Relaxed structures: I4/mcm RbN3(112) on Pnnm FeSe2(010)

1 cell of RbN3(112) on 3 of FeSe2(010), with [11-1] along [101]; the film is strained by +4.5% and −3.9% in the plane and +0.6% along its normal. The learned potential PET-MAD placed the film on the substrate, for up to three pairs of terminations. DFT then relaxed up to 6 Å on each side of the interface, with the rest of the substrate held and the rest of the film rigid, and the same atoms of each slab alone.

The interface (24 Fe, 42 N, 14 Rb and 48 Se atoms), relaxed in r2SCAN+rVV10:
128
Lattice="3.5716 4.7704 0 -7.1433 4.7704 0 0 0 56" pbc="T T F"
Se -3.573 3.744 7.151
Se -0.001 3.744 7.151
Se -3.573 8.515 7.151
Fe -1.788 2.478 8.051
Fe 1.784 2.478 8.051
Fe -1.788 7.248 8.051
Se -0.001 1.02 8.628
Se -3.573 5.79 8.628
Se -0.001 5.79 8.628
Se -1.788 3.416 10.06
Se 1.784 3.416 10.06
Se -1.788 8.186 10.06
Fe -3.573 4.764 10.813
Fe -0.001 4.764 10.813
Fe -3.573 9.534 10.813
Se -1.788 1.367 11.561
Se -5.36 6.138 11.561
Se -1.788 6.137 11.561
Se -3.572 3.752 12.93
Se 0 3.752 12.93
Se -3.572 8.523 12.93
Fe -1.786 2.385 13.68
Fe 1.786 2.385 13.68
Fe -1.786 7.156 13.68
Se 0 1.018 14.43
Se -3.572 5.788 14.43
Se 0 5.788 14.43
Se -1.786 3.403 15.802
Se 1.786 3.403 15.802
Se -1.786 8.174 15.802
Fe 0 0 16.552
Fe -3.572 4.77 16.552
Fe 0 4.77 16.552
Se -1.786 1.367 17.302
Se -5.358 6.137 17.302
Se -1.786 6.137 17.302
Se -3.572 3.752 18.674
Se 0 3.752 18.674
Se -3.572 8.523 18.674
Fe -1.786 2.385 19.425
Fe 1.786 2.385 19.425
Fe -1.786 7.156 19.425
Se 0 1.018 20.175
Se -3.572 5.788 20.175
Se 0 5.788 20.175
Se -1.786 3.403 21.547
Se 1.786 3.403 21.547
Se -1.786 8.174 21.547
Fe 0 0 22.297
Fe -3.572 4.77 22.297
Fe 0 4.77 22.297
Se -1.786 1.367 23.047
Se -5.358 6.137 23.047
Se -1.786 6.137 23.047
Se 0.006 3.745 24.408
Se -3.573 3.76 24.428
Se -3.574 8.524 24.425
Fe -1.779 2.386 25.174
Fe -5.355 7.152 25.169
Fe -1.794 7.156 25.181
Se 0.001 1.016 25.93
Se -3.573 5.789 25.933
Se 0.001 5.811 25.879
Se -1.782 3.425 27.307
Se 1.793 3.417 27.309
Se -1.795 8.18 27.34
Fe 0 4.847 27.898
Fe -0.001 0.05 28.043
Fe -3.574 4.787 28.041
Se -1.811 1.385 28.804
Se -1.734 6.132 28.78
Se -5.381 6.223 28.775
N -3.562 3.966 29.846
N -3.606 8.892 29.996
N -3.842 3.448 30.854
N -6.953 4.803 30.937
Rb 0.084 3.637 31.05
Rb -3.51 6.408 31.559
N 0.412 0.701 31.875
N -4.074 2.937 31.9
N 2.063 3.402 33.386
N -1.037 4.412 33.792
Rb -2.073 1.497 33.91
N 1.451 2.725 34.131
N -1.946 5.105 34.07
Rb -5.664 3.976 34.244
N -2.857 5.801 34.341
N 0.844 2.049 34.875
N -3.454 2.973 36.244
N 1.8 4.813 36.777
Rb -4.141 6.009 36.887
Rb -0.65 3.513 37.043
N 2.959 4.761 36.959
N -0.613 7.153 36.958
N -6.597 4.707 37.137
N -1.335 6.556 37.677
N 1.578 2.538 39.09
N -3.883 4.379 39.623
Rb 0.891 5.574 39.733
N 0.847 1.948 39.804
N -2.724 4.327 39.805
Rb -2.761 7.849 39.889
N -1.565 4.272 39.983
N 0.125 1.351 40.523
N -0.534 6.874 41.936
N 1.149 3.944 42.469
Rb -4.792 5.14 42.579
N -1.264 6.284 42.65
Rb -1.301 2.644 42.734
N 2.308 3.892 42.651
N -3.677 8.608 42.828
N -1.986 5.687 43.369
N 0.837 1.881 44.878
N -2.376 2.872 45.53
N -3.355 3.524 45.52
N -4.331 4.178 45.5
Rb 0.196 4.718 45.469
N 0.258 1.147 45.585
Rb -3.328 7.138 45.578
N -0.324 0.412 46.296
N -1.184 6.368 47.72
N 0.68 3.549 48.199
N -1.831 5.5 48.191
N 1.768 3.123 48.344
Rb -1.873 1.858 48.366
Rb -5.341 4.432 48.361
N -4.288 7.465 48.489
N -2.478 4.641 48.643

The strained slab of I4/mcm RbN3(112) alone (42 N and 14 Rb atoms), relaxed in r2SCAN+rVV10:
56
Lattice="3.5716 4.7704 0 -7.1433 4.7704 0 0 0 32" pbc="T T F"
N 2.668 4.591 6.832
N -0.194 0.445 7.525
N -2.901 3.81 7.491
Rb -0.034 4.063 7.827
Rb -3.74 6.621 7.808
N -3.628 3.024 7.968
N 0.52 1.073 8.232
N -0.782 7 8.462
N 2.111 3.536 9.961
Rb -2.01 1.566 10.574
N -2.063 5.14 10.64
N -3.066 5.759 10.608
N 1.514 2.811 10.672
Rb -5.675 4.011 10.666
N -1.063 4.522 10.673
N 0.923 2.084 11.379
N -3.387 3.006 12.777
N 1.867 4.846 13.31
Rb -4.073 6.042 13.419
N 3.026 4.795 13.492
N -0.546 7.187 13.49
Rb -0.583 3.546 13.575
N -6.53 4.74 13.669
N -1.267 6.59 14.21
N 1.645 2.572 15.623
N -3.816 4.412 16.155
N 0.915 1.982 16.336
N -2.657 4.36 16.338
Rb 0.959 5.607 16.265
Rb -2.694 7.882 16.421
N -1.498 4.306 16.515
N 0.193 1.385 17.055
N -0.466 6.907 18.469
N 1.217 3.977 19.001
Rb -4.724 5.173 19.111
N 2.375 3.925 19.184
N -1.196 6.317 19.182
Rb -1.233 2.677 19.267
N -3.609 8.641 19.361
N -1.918 5.72 19.901
N 0.905 1.914 21.41
N -4.263 4.211 22.032
Rb 0.264 4.751 22.001
N 0.326 1.18 22.117
N -2.309 2.905 22.063
N -3.288 3.557 22.052
Rb -3.26 7.171 22.111
N -0.257 0.445 22.828
N -1.116 6.402 24.252
N 0.747 3.582 24.731
N -1.764 5.533 24.723
Rb -1.806 1.892 24.899
N 1.836 3.156 24.876
Rb -5.273 4.465 24.894
N -4.221 7.498 25.021
N -2.41 4.674 25.175
